Relaxed surfaces of VNiSi (P-62m)

Miller indices refer to the conventional cell with roughly a = 5.9 Å, c = 3.6 Å. A slab's termination, or an adsorbate's site, needn't be the most stable one. Unless it was free, the lattice is the bulk crystal's, which may come from another functional.

A (11-21) slab (18 Ni, 18 Si and 18 V atoms), relaxed in r2SCAN with the first 18 atoms held:
54
Lattice="6.9323 0 0 0.5946 6.9067 0 0 0 27.187" pbc="T T F"
Si 1.922 0.434 11.864
Si 6.93 5.029 11.864
V 0.562 2.567 12.046
V 4.922 6.567 12.046
Ni 3.193 2.223 12.431
Ni 5.038 3.916 12.431
V 2.397 4.943 12.676
Si 5.372 1.7 13.03
Ni 0.621 6.878 13.026
Si 1.912 2.944 14.157
Si 4.43 5.254 14.157
V 2.476 0.481 14.338
V 6.836 4.481 14.338
Ni 5.107 0.137 14.723
Ni 6.952 1.83 14.723
V 4.311 2.857 14.968
Ni 2.535 4.792 15.318
Si 0.948 6.521 15.323
Si 2.464 2.312 7.223
Si 5.012 4.651 7.223
V 0.372 3.798 7.594
V 3.712 6.862 7.594
Ni 0.607 1.172 7.906
Ni 6.307 6.402 7.906
V 4.91 2.203 8.073
Ni 3.112 4.163 8.367
Si 1.535 5.882 8.386
Si 4.445 0.218 9.61
Si 6.928 2.497 9.61
V 2.431 1.743 9.73
V 5.582 4.634 9.73
Ni 1.278 4.319 10.13
Ni 3.114 6.004 10.13
V 6.843 0.098 10.381
Ni 5.03 2.073 10.737
Si 3.447 3.798 10.713
Si 3.831 0.851 16.434
Si 6.351 3.162 16.434
V 1.796 2.363 16.688
V 5.019 5.32 16.688
Ni 0.671 4.975 17.016
Ni 2.512 6.665 17.016
V 6.249 0.745 17.315
Ni 4.449 2.706 17.54
Si 2.874 4.423 17.543
V 3.751 0.274 18.855
Si 1.364 1.065 18.913
V 6.932 3.193 18.855
Si 6.349 5.639 18.913
Ni 2.587 2.909 19.211
Ni 4.407 4.578 19.211
V 1.874 5.513 19.453
Ni 6.251 0.743 19.788
Si 4.732 2.398 19.846

A (20-21) slab (30 Ni, 30 Si and 30 V atoms, net moment 0.5 μB), relaxed in r2SCAN with the first 28 atoms held:
90
Lattice="9.3738 0 0 3.7119 11.1971 0 0 0 25.0163" pbc="T T F"
V 3.367 0.189 10.744
V 5.223 5.787 10.744
Si 2.732 5.311 10.758
Si 4.588 10.909 10.758
Ni 7.878 5.126 11.463
Ni 9.734 10.724 11.463
Si 2.732 2.192 12.158
V 10.42 4.084 12.199
Si 4.588 7.791 12.158
V 12.276 9.683 12.199
V 5.223 1.865 12.504
Ni 7.878 2.841 12.488
Ni 3.673 4.227 12.518
Si 6.02 4.229 12.522
V 7.079 7.463 12.504
Ni 9.734 8.44 12.488
Ni 5.529 9.826 12.518
Si 7.876 9.828 12.522
Si 7.419 0.651 12.85
V 0.536 1.127 12.835
Si 9.275 6.249 12.85
V 2.392 6.726 12.835
Ni 3.191 0.466 13.554
Ni 5.047 6.064 13.554
Si 9.275 3.131 14.249
Si 11.131 8.729 14.249
V 7.589 5.022 14.29
V 9.445 10.621 14.29
Ni 4.141 3.247 7.619
Si 8.37 0.295 7.915
Si 10.319 5.885 7.905
V 6.692 2.135 8.13
V 8.688 7.74 8.185
Si 2.231 2.282 8.287
Ni 4.125 0.951 8.357
Ni 9.278 2.282 8.397
V 3.454 5.608 8.429
Ni 6.008 6.705 8.373
Ni 11.198 7.888 8.397
Si 4.16 7.987 8.35
V 5.259 11.106 8.436
Si 5.704 4.488 8.546
Si 7.467 9.931 8.555
V 8.151 4.91 8.678
V 9.926 10.472 8.681
Ni 10.73 4.158 9.315
Ni 12.555 9.786 9.332
V 3.898 3.179 10.049
Si 5.548 1.255 10.09
Si 7.419 6.864 10.093
V 5.753 8.792 10.078
V 8.053 0.939 10.395
Ni 1.347 1.906 10.404
Ni 6.5 3.312 10.42
Si 8.865 3.302 10.417
V 9.921 6.524 10.39
Ni 3.19 7.517 10.431
Si 10.706 8.893 10.416
Ni 8.351 8.904 10.451
V 2.387 2.802 14.622
Ni 5.065 3.789 14.552
Si 3.18 5.173 14.619
Ni 10.201 5.181 14.609
V 4.249 8.405 14.621
Ni 6.931 9.395 14.581
Si 5.041 10.771 14.609
Ni 12.083 10.768 14.576
Si 4.601 1.594 14.903
Si 6.455 7.183 14.914
V 7.108 2.107 14.979
V 8.954 7.694 15.001
Ni 9.724 1.386 15.689
Ni 11.587 6.982 15.701
V 2.879 0.429 16.326
V 4.767 5.972 16.345
Si 6.394 4.054 16.445
Si 8.272 9.81 16.476
Ni 5.647 0.568 16.612
V 8.873 3.711 16.569
Ni 2.209 4.626 16.616
Ni 7.424 6.043 16.635
V 10.785 9.353 16.594
Ni 4.082 10.232 16.61
Si 7.913 0.486 16.701
Si 9.775 6.029 16.776
V 4.124 2.973 16.858
V 6.085 8.514 16.915
Si 1.723 2.483 17.127
Si 3.639 8.074 17.112
Ni 8.727 7.891 17.424

A (10-10) slab (12 Ni, 12 Si and 12 V atoms), relaxed in r2SCAN with the first 14 atoms held:
36
Lattice="6.9323 0 0 3.1043 6.1984 0 0 0 23.5165" pbc="T T F"
V 7.431 2.449 10.239
V 5.517 5.548 10.239
Si 0.008 0.005 10.688
Si 5.026 3.104 10.688
Ni 3.131 1.933 11.128
Ni 8.149 5.033 11.128
Ni 1.279 0.79 12.393
V 5.581 1.306 12.388
Si 8.476 3.094 12.41
Ni 6.297 3.889 12.393
V 3.667 4.405 12.388
Si 6.562 6.193 12.41
Ni 3.124 1.929 13.645
Ni 8.142 5.029 13.645
Si 5.972 1.547 7.288
Si 4.058 4.647 7.288
Ni 3.795 2.344 7.415
V 8.219 2.935 7.416
Ni 8.813 5.443 7.415
V 6.305 6.034 7.416
Ni 0.62 0.383 8.495
Ni 5.638 3.482 8.495
Si 2.484 1.534 9.024
Si 7.503 4.633 9.024
V 4.911 0.892 9.457
V 2.997 3.991 9.457
Si 5.012 3.096 14.061
Si 10.031 6.195 14.061
V 7.468 2.472 14.651
V 5.554 5.571 14.651
V 4.954 0.919 15.323
V 3.04 4.018 15.323
Si 2.604 1.608 15.88
Si 7.622 4.707 15.88
Ni 0.679 0.42 16.118
Ni 5.698 3.519 16.118

A (21-31) slab (24 Ni, 24 Si and 24 V atoms, net moment 0.8 μB), relaxed in r2SCAN with the first 26 atoms held:
72
Lattice="6.9323 0 0 1.3184 9.2807 0 0 0 27.9466" pbc="T T F"
V 3.008 1.099 11.938
Si 4.421 7.85 12.097
V 6.82 8.666 12.137
Ni 5.639 2.019 12.398
Si 5.967 4.343 12.401
Si 0.602 0.799 12.675
Ni 3.788 3.67 12.824
Ni 7.547 5.995 12.791
V 1.157 3.236 13.104
V 2.412 7.792 13.644
Si 2.507 5.263 13.803
V 4.906 6.078 13.843
Si 4.053 1.755 14.107
Ni 5.044 8.712 14.103
Si 6.939 7.493 14.38
Ni 1.874 1.082 14.53
Ni 5.633 3.408 14.497
V 6.175 0.649 14.81
V 7.43 5.205 15.35
Si 0.593 2.675 15.509
V 2.992 3.491 15.549
Ni 3.13 6.124 15.809
Si 3.457 8.448 15.813
Si 5.025 4.905 16.086
Ni 3.719 0.82 16.203
Ni 1.278 7.775 16.236
Si 3.494 2.771 7.332
Ni 3.288 0.527 7.434
Si 6.38 8.491 7.57
Ni 1.342 2.211 7.831
Ni 4.964 4.361 7.756
V 5.671 1.665 8.1
Si 6.962 3.811 8.57
V 6.846 6.317 8.605
Si 1.432 0.164 8.781
V 2.43 4.575 8.805
Si 4.438 6.042 9.135
Ni 2.489 7.127 9.075
Ni 3.101 1.839 9.454
Ni 7.61 8.805 9.46
V 4.946 8.436 9.679
V 4.929 3.694 10.181
Si 5.014 1.141 10.426
V 0.494 1.964 10.366
Ni 7.54 4.583 10.692
Si 7.891 6.923 10.744
Si 2.512 3.377 10.991
Ni 5.692 6.254 11.106
Ni 2.543 8.624 11.06
V 3.106 5.814 11.35
V 5.571 7.332 16.484
V 5.518 2.627 17.049
Si 5.594 0.075 17.209
V 1.078 0.88 17.284
Ni 1.191 3.533 17.505
Si 1.567 5.856 17.566
Si 3.107 2.349 17.753
Ni 3.155 7.583 17.899
Ni 6.31 5.211 17.951
V 3.715 4.794 18.286
V 3.612 0.158 18.819
Si 5.068 6.916 18.93
V 7.426 7.622 18.955
Ni 6.229 0.962 19.178
Si 6.51 3.241 19.281
Ni 4.383 2.573 19.603
Si 2.491 8.996 19.636
Ni 1.17 4.849 19.667
V 1.758 2.122 19.765
V 2.878 6.45 20.103
V 5.288 5.059 20.459
Si 3.059 4.038 20.73
